Relaxed point defects in NiGa2 (Immm)

Each is one defect in a periodic cell, named by the atoms that it adds and removes. Nearby atoms may have rearranged, and its site needn't be the most stable one. Unless it was free, the lattice is the bulk crystal's, which may come from another functional.

One Ni vacancy (Ga48Ni23), relaxed in r2SCAN:
71
Lattice="-7.9147 5.7673 0 15.8293 0 0 0 0 -11.4184" pbc="T T T"
Ni 2.004 0 -9.597
Ni 5.951 0 -9.627
Ni 9.878 0 -9.627
Ni 13.826 0 -9.597
Ga 0 1.414 -9.526
Ga 3.964 1.479 -9.472
Ga 7.915 1.495 -9.467
Ga 11.866 1.479 -9.472
Ga -3.951 4.288 -9.472
Ga 0 4.273 -9.467
Ga 3.951 4.288 -9.472
Ga 7.915 4.353 -9.526
Ga 1.966 1.41 -7.672
Ga 5.942 1.414 -7.672
Ga 9.888 1.414 -7.672
Ga 13.863 1.41 -7.672
Ga -5.949 4.357 -7.672
Ga -1.973 4.353 -7.672
Ga 1.973 4.353 -7.672
Ga 5.949 4.357 -7.672
Ni -3.957 2.884 -7.523
Ni 0 2.876 -7.511
Ni 3.957 2.884 -7.523
Ni 7.915 2.892 -7.511
Ga 0 1.23 -5.709
Ga 3.963 1.234 -5.709
Ga 7.915 1.231 -5.709
Ga 11.866 1.234 -5.709
Ni -1.986 2.882 -5.709
Ni 1.986 2.882 -5.709
Ni 5.928 2.885 -5.709
Ni 9.901 2.885 -5.709
Ga -3.951 4.533 -5.709
Ga 0 4.536 -5.709
Ga 3.951 4.533 -5.709
Ga 7.915 4.537 -5.709
Ni -3.957 2.884 -3.896
Ni 0 2.876 -3.907
Ni 3.957 2.884 -3.896
Ni 7.915 2.892 -3.907
Ga 1.966 1.41 -3.746
Ga 5.942 1.414 -3.746
Ga 9.888 1.414 -3.746
Ga 13.863 1.41 -3.746
Ga -5.949 4.357 -3.746
Ga -1.973 4.353 -3.746
Ga 1.973 4.353 -3.746
Ga 5.949 4.357 -3.746
Ga 7.915 1.495 -1.952
Ga 0 4.273 -1.952
Ga 0 1.414 -1.893
Ga 3.964 1.479 -1.947
Ga 11.866 1.479 -1.947
Ga -3.951 4.288 -1.947
Ga 3.951 4.288 -1.947
Ga 7.915 4.353 -1.893
Ni 2.004 0 -1.821
Ni 5.951 0 -1.792
Ni 9.878 0 -1.792
Ni 13.826 0 -1.821
Ni 3.927 0 0
Ni 7.915 0 0
Ni 11.902 0 0
Ga -1.909 1.625 0
Ga 1.909 1.625 0
Ga 5.912 1.665 0
Ga 9.918 1.665 0
Ga -2.003 4.102 0
Ga 2.003 4.102 0
Ga 6.006 4.142 0
Ga 9.824 4.142 0
